Relaxed crystal structures

Hf3AlN (Cmcm), no spin, relaxed in r2SCAN:
{"group": "Cmcm", "cell": {"a": 3.308, "b": 11.343, "c": 8.856}, "sites": [["Hf", "4c", 0, 0.0434, 0.25], ["Hf", "8f", 0, 0.3714, 0.0421], ["Al", "4c", 0, 0.7469, 0.25], ["N", "4a", 0, 0, 0]]}

Ti3GaO (Cmcm), relaxed in r2SCAN:
{"group": "Cmcm", "cell": {"a": 3.108, "b": 10.509, "c": 8.219}, "sites": [["Ti", "4c", 0, 0.0429, 0.25], ["Ti", "8f", 0, 0.3696, 0.0422], ["Ga", "4c", 0, 0.7457, 0.25], ["O", "4a", 0, 0, 0]]}
